Relaxed point defects in HgZn3Se4 (Pmn21)

Each is one defect in a periodic cell, named by the atoms that it adds and removes. Nearby atoms may have rearranged, and its site needn't be the most stable one. Unless it was free, the lattice is the bulk crystal's, which may come from another functional.

Ge in place of one Se atom (GeHg6Se23Zn18, charge +3, atomic moments summing to 0.6 μB), loosely relaxed in r2SCAN+rVV10:
48
Lattice="0 7.0309 -6.6899 8.1273 0 -6.6899 -8.1273 -7.0309 -6.6899" pbc="T T T"
Se 0.004 1.065 -17.397
Zn 1.977 2.301 -16.772
Zn 0.034 -1.257 -16.693
Se 2.03 2.368 -14.304
Se -0.005 -1.419 -14.23
Se -4.035 -1.18 -14.056
Zn -2.076 -2.472 -13.434
Zn 2.03 -2.465 -13.375
Hg -0.106 1.067 -13.444
Zn -4.084 1.16 -13.441
Zn 3.944 1.197 -13.362
Hg 0.004 -5.965 -13.349
Zn 6.235 4.728 -13.333
Zn 2.527 4.404 -13.219
Se -1.931 -2.455 -10.97
Se -4.099 1.347 -11.002
Se 4.066 1.362 -10.962
Se -4.03 -5.717 -10.917
Se -6.191 -2.433 -10.936
Se 2.082 -2.442 -10.916
Se 1.988 4.593 -10.926
Se 6.26 4.589 -10.936
Zn 0.079 -1.249 -10.819
Se -0.041 1.141 -10.578
Zn -2.189 2.527 -10.202
Zn -1.978 -4.719 -10.089
Hg -4.074 -1.131 -10.147
Zn 6.095 2.351 -10.05
Zn -6.023 -4.658 -10.013
Hg 4.186 -1.06 -10.004
Zn 2.073 2.353 -10.001
Hg 4.159 5.879 -9.985
Ge -1.236 0.184 -8.333
Se -2.251 2.368 -7.72
Se -6.001 -4.687 -7.592
Se -2.159 -4.617 -7.627
Se 6.015 2.312 -7.623
Se 2.245 2.366 -7.593
Se 0.092 5.613 -7.619
Se 4.188 -1.172 -7.379
Se -4.167 -1.114 -7.449
Zn 2.102 4.634 -6.67
Zn -2.494 -2.534 -6.571
Zn 4.141 1.179 -6.634
Hg 0.35 1.009 -6.434
Se -1.818 -2.298 -4.326
Se 0.043 1.13 -3.907
Zn 0.125 -1.202 -3.328

Sb in place of one Se atom (Hg6SbSe23Zn18, charge +1, atomic moments summing to 1.3 μB), relaxed in r2SCAN+rVV10:
48
Lattice="0 7.0309 -6.6899 8.1273 0 -6.6899 -8.1273 -7.0309 -6.6899" pbc="T T T"
Sb 0.039 1.125 -17.355
Zn 0.062 -1.412 -16.665
Zn 2.23 2.43 -16.681
Se 2.17 2.409 -14.264
Se 0.008 -1.38 -14.247
Se -4.082 -1.128 -14.068
Hg -0.126 -5.848 -13.383
Zn -2.075 -2.368 -13.421
Zn 2.075 -2.389 -13.408
Zn -4.07 1.218 -13.418
Hg -0.007 1.153 -13.369
Zn 4.077 1.193 -13.396
Zn 6.101 4.657 -13.436
Se -4.125 -5.696 -10.971
Se -6.166 -2.462 -10.994
Se 1.938 -2.398 -10.963
Se -1.937 -2.318 -10.984
Se 4.055 1.336 -10.968
Se -3.978 1.354 -10.979
Se 1.931 4.644 -10.964
Se 6.214 4.641 -10.986
Se 0.025 1.125 -10.737
Zn -6.155 -4.707 -10.063
Zn -2.171 -4.559 -10.136
Zn -1.962 2.376 -10.064
Zn 2.029 2.381 -10.087
Zn 6.082 2.363 -10.119
Zn 0.013 -1.212 -10.048
Hg -4.105 -1.111 -10.006
Hg 4.096 -1.135 -10.009
Hg 4.079 5.89 -10.01
Se -2.152 -4.642 -7.669
Se 5.914 2.431 -7.685
Se -6.011 -4.658 -7.613
Se 0.022 -1.355 -7.615
Se -2.157 2.391 -7.63
Se 2.12 2.382 -7.648
Se -0.004 5.697 -7.616
Se -4.043 -1.153 -7.376
Se 4.082 -1.126 -7.377
Zn 2.03 4.646 -6.765
Zn -2.004 -2.376 -6.742
Zn 2.063 -2.338 -6.712
Hg -0.02 1.142 -6.695
Zn 4.043 1.228 -6.726
Se -1.91 -2.404 -4.293
Se -0.037 1.114 -4.051
Zn 0.001 -1.223 -3.375

Sb in place of one Se atom (Hg6SbSe23Zn18, charge +3), loosely relaxed in r2SCAN+rVV10:
48
Lattice="0 7.0309 -6.6899 8.1273 0 -6.6899 -8.1273 -7.0309 -6.6899" pbc="T T T"
Zn 0.013 -1.871 -16.634
Zn 2.947 2.697 -16.443
Se 0.031 -1.432 -14.311
Se 2.238 2.4 -14.229
Se -4.066 -1.179 -14.028
Zn -2.082 -2.476 -13.563
Hg 0.019 1.093 -13.592
Zn 2.117 -2.485 -13.543
Zn 6.146 4.671 -13.487
Zn -4.143 1.156 -13.437
Zn 4.162 1.201 -13.364
Hg -0.039 -5.763 -13.125
Se -4.131 -5.839 -11.057
Se -1.825 -2.555 -11.052
Se 1.833 -2.604 -11.057
Se -6.139 -2.515 -11.062
Se -3.866 1.214 -10.999
Se 4.012 1.307 -10.966
Se 6.139 4.637 -11.036
Se 0.065 1.055 -10.901
Se 1.864 4.61 -10.936
Sb -0.016 -4.508 -10.729
Zn -6.149 -4.814 -10.161
Zn 6.046 2.369 -10.162
Zn -1.841 2.292 -10.061
Zn 1.983 2.346 -10.085
Zn 0.012 -1.144 -9.98
Hg 4.384 -1.002 -9.884
Hg 4.003 5.773 -9.943
Zn -2.901 -4.345 -9.757
Hg -4.403 -1.056 -9.827
Se -5.98 -4.708 -7.737
Se 5.961 2.336 -7.738
Se -2.111 2.394 -7.657
Se 2.081 2.386 -7.672
Se 0.024 -1.387 -7.609
Se -2.205 -4.655 -7.53
Se -0.004 5.857 -7.538
Se -4.011 -1.167 -7.289
Se 4.056 -1.157 -7.337
Zn 1.984 4.66 -6.853
Zn 4.034 1.246 -6.834
Zn -1.967 -2.387 -6.68
Zn 2.048 -2.348 -6.658
Hg -0.002 1.119 -6.681
Se -1.875 -2.461 -4.249
Se -0.079 1.104 -4.078
Zn 0 -1.18 -3.289

Sb in place of one Se atom (Hg6SbSe23Zn18, charge +2, atomic moments summing to 0.6 μB), relaxed in r2SCAN+rVV10:
48
Lattice="0 7.0309 -6.6899 8.1273 0 -6.6899 -8.1273 -7.0309 -6.6899" pbc="T T T"
Zn -0.012 -1.763 -16.618
Zn 2.735 2.537 -16.438
Se -0.009 -1.315 -14.299
Se 2.222 2.407 -14.158
Se -4.094 -1.146 -14.06
Zn 1.991 -2.511 -13.527
Zn -2.075 -2.388 -13.477
Zn 6.098 4.631 -13.463
Zn -4.164 1.2 -13.442
Hg -0.053 1.223 -13.441
Hg 0.015 -5.973 -13.258
Zn 4.133 1.163 -13.344
Se 1.569 -2.809 -11.071
Se -4.023 -5.706 -11.034
Se -6.183 -2.424 -11.044
Se -2.059 -2.227 -11.013
Se -3.901 1.252 -10.993
Se 1.916 4.634 -10.955
Se 6.125 4.667 -11.018
Se 4.06 1.342 -10.937
Se 0.1 1.061 -10.797
Sb 0.158 -5.101 -10.741
Zn -6.086 -4.721 -10.198
Zn -1.877 2.286 -10.067
Zn 2.024 2.379 -10.056
Zn 6.098 2.403 -10.099
Zn -2.341 -4.375 -9.963
Zn -0.074 -1.227 -10.029
Hg 4.004 5.929 -9.972
Hg 4.415 -0.992 -9.894
Hg -4.214 -1.134 -9.843
Se -6.014 -4.707 -7.776
Se 6.03 2.394 -7.671
Se -2.232 -4.627 -7.574
Se -0.011 -1.374 -7.623
Se -2.142 2.358 -7.648
Se 2.133 2.369 -7.639
Se -0.03 5.699 -7.639
Se 4.05 -1.142 -7.35
Se -4.117 -1.193 -7.243
Zn 4.109 1.25 -6.791
Zn 1.999 4.645 -6.821
Zn -2.029 -2.367 -6.709
Zn 2.018 -2.324 -6.685
Hg 0.001 1.129 -6.692
Se -1.882 -2.465 -4.276
Se -0.029 1.132 -4.074
Zn 0.012 -1.191 -3.376

Sb in place of one Se atom (Hg6SbSe23Zn18, charge -1), loosely relaxed in r2SCAN+rVV10:
48
Lattice="0 7.0309 -6.6899 8.1273 0 -6.6899 -8.1273 -7.0309 -6.6899" pbc="T T T"
Se -0.01 1.155 -17.413
Zn 2.03 2.395 -16.771
Zn 0.004 -1.191 -16.732
Se -0.009 -1.316 -14.302
Se 2.218 2.357 -14.33
Se -4.08 -1.152 -14.066
Zn -2.046 -2.367 -13.464
Zn 2.024 -2.38 -13.461
Hg -0.05 -5.865 -13.38
Zn -4.104 1.17 -13.372
Zn 4.107 1.171 -13.401
Hg -0.002 1.252 -13.427
Zn 6.142 4.681 -13.416
Se -4.077 -5.649 -10.956
Se -1.922 -2.39 -11.044
Se 1.944 -2.398 -11.034
Se 6.213 4.665 -10.962
Se -6.196 -2.368 -10.948
Se 4.058 1.349 -10.949
Se -4.048 1.355 -10.942
Se 1.941 4.641 -10.926
Se -0.002 1.185 -10.787
Zn 0.012 -1.17 -10.164
Zn -6.122 -4.636 -10.062
Zn -2.037 -4.623 -10.083
Zn 6.092 2.392 -10.078
Hg -4.01 -1.137 -10.012
Hg 4.031 -1.139 -9.966
Zn -2.01 2.388 -10.007
Zn 2.025 2.387 -10.029
Hg 4.058 5.929 -10.024
Sb 0.009 -1.498 -7.667
Se -6 -4.658 -7.62
Se -2.231 -4.7 -7.641
Se -2.137 2.42 -7.574
Se 2.095 2.407 -7.6
Se 5.937 2.397 -7.632
Se 0.039 5.703 -7.611
Se -4.087 -1.172 -7.378
Se 4.133 -1.105 -7.334
Zn -2.098 -2.443 -6.67
Zn 2.149 -2.392 -6.688
Hg -0.044 0.927 -6.687
Zn 4.007 1.25 -6.709
Zn 2.046 4.648 -6.707
Se -1.945 -2.387 -4.218
Se -0.011 1.18 -3.991
Zn 0.001 -1.176 -3.384

Sb in place of one Se atom (Hg12SbSe47Zn36, atomic moments summing to 0.6 μB), loosely relaxed in r2SCAN+rVV10:
96
Lattice="8.1273 7.0309 -6.6899 -8.1273 7.0309 -6.6899 0 14.0618 6.6899" pbc="T T T"
Se 1.988 11.551 -10.973
Se -1.893 11.647 -10.948
Sb 0.009 15.178 -10.582
Zn 0.107 12.68 -9.987
Zn -0.004 19.852 -10.03
Se -6 9.423 -7.646
Se -2.143 9.42 -7.608
Se 2.148 9.417 -7.599
Se 6.001 9.424 -7.641
Se -2.189 16.499 -7.572
Se -0.002 19.74 -7.592
Se 0.006 12.666 -7.543
Se 2.151 16.47 -7.548
Se -4.06 12.925 -7.353
Se 4.063 12.922 -7.358
Hg 0.002 8.174 -6.651
Zn -4.093 8.258 -6.729
Zn 4.096 8.262 -6.702
Zn -6.081 11.663 -6.733
Zn -2.055 11.671 -6.69
Zn 2.057 11.674 -6.676
Zn 6.092 11.666 -6.73
Hg -0.059 15.189 -6.706
Zn -4.089 15.278 -6.689
Zn 4.078 15.263 -6.673
Zn -2.043 18.748 -6.671
Zn 2.036 18.747 -6.675
Hg 0 22.236 -6.649
Se -1.908 4.616 -4.276
Se 1.954 4.633 -4.264
Se -4.021 8.336 -4.274
Se 4.064 8.38 -4.254
Se -1.933 11.641 -4.251
Se -6.201 11.655 -4.277
Se 6.163 11.74 -4.281
Se -4.065 15.394 -4.254
Se -4.048 22.422 -4.266
Se 4.094 22.378 -4.268
Se 1.928 11.645 -4.241
Se 4.06 15.427 -4.245
Se -1.926 18.686 -4.237
Se 1.93 18.704 -4.241
Se 0.012 8.141 -4.01
Se 0.002 15.182 -4.041
Se 0.002 22.209 -4.004
Zn -1.998 9.38 -3.359
Zn 2.027 9.381 -3.354
Zn 0.003 12.835 -3.358
Zn -6.099 16.42 -3.356
Zn -2.013 16.41 -3.368
Zn 2.008 16.434 -3.363
Zn 6.113 16.421 -3.353
Zn -2.024 23.445 -3.359
Hg -4.057 5.847 -3.306
Zn 0.014 5.782 -3.348
Hg 4.1 5.892 -3.31
Zn -5.899 9.481 -3.267
Zn 6.044 9.517 -3.34
Hg -4.057 12.928 -3.304
Hg 4.033 12.963 -3.283
Hg -4.072 19.947 -3.288
Zn -0.002 19.862 -3.333
Hg 4.104 19.912 -3.27
Zn 2.063 23.376 -3.349
Se 0.007 5.675 -0.911
Se -2.139 9.41 -0.923
Se 2.12 9.417 -0.917
Se -0.001 12.72 -0.919
Se -5.982 16.446 -0.922
Se -2.136 16.459 -0.929
Se 2.134 16.466 -0.923
Se 5.99 16.46 -0.915
Se 0.007 19.749 -0.899
Se -4.06 12.915 -0.669
Se 4.057 12.931 -0.651
Se -4.07 19.953 -0.653
Se 4.087 19.954 -0.639
Zn -2.029 11.678 -0.033
Zn 2.032 11.683 -0.032
Zn -4.055 15.276 -0.018
Zn 4.057 15.288 -0.015
Zn -6.114 18.718 -0.042
Zn -2.035 18.722 -0.027
Zn 2.05 18.725 -0.016
Zn 6.136 18.731 -0.023
Hg 0.006 1.126 0.148
Hg -0.011 8.147 0.055
Hg -0.003 15.204 0.054
Se -1.906 11.638 2.403
Se 1.946 11.64 2.407
Se 0.008 8.148 2.691
Se 0.02 15.185 2.68
Zn 0.021 12.815 3.307
Zn -2.022 16.415 3.318
Zn 2.054 16.427 3.313
Se 0.011 12.717 5.73
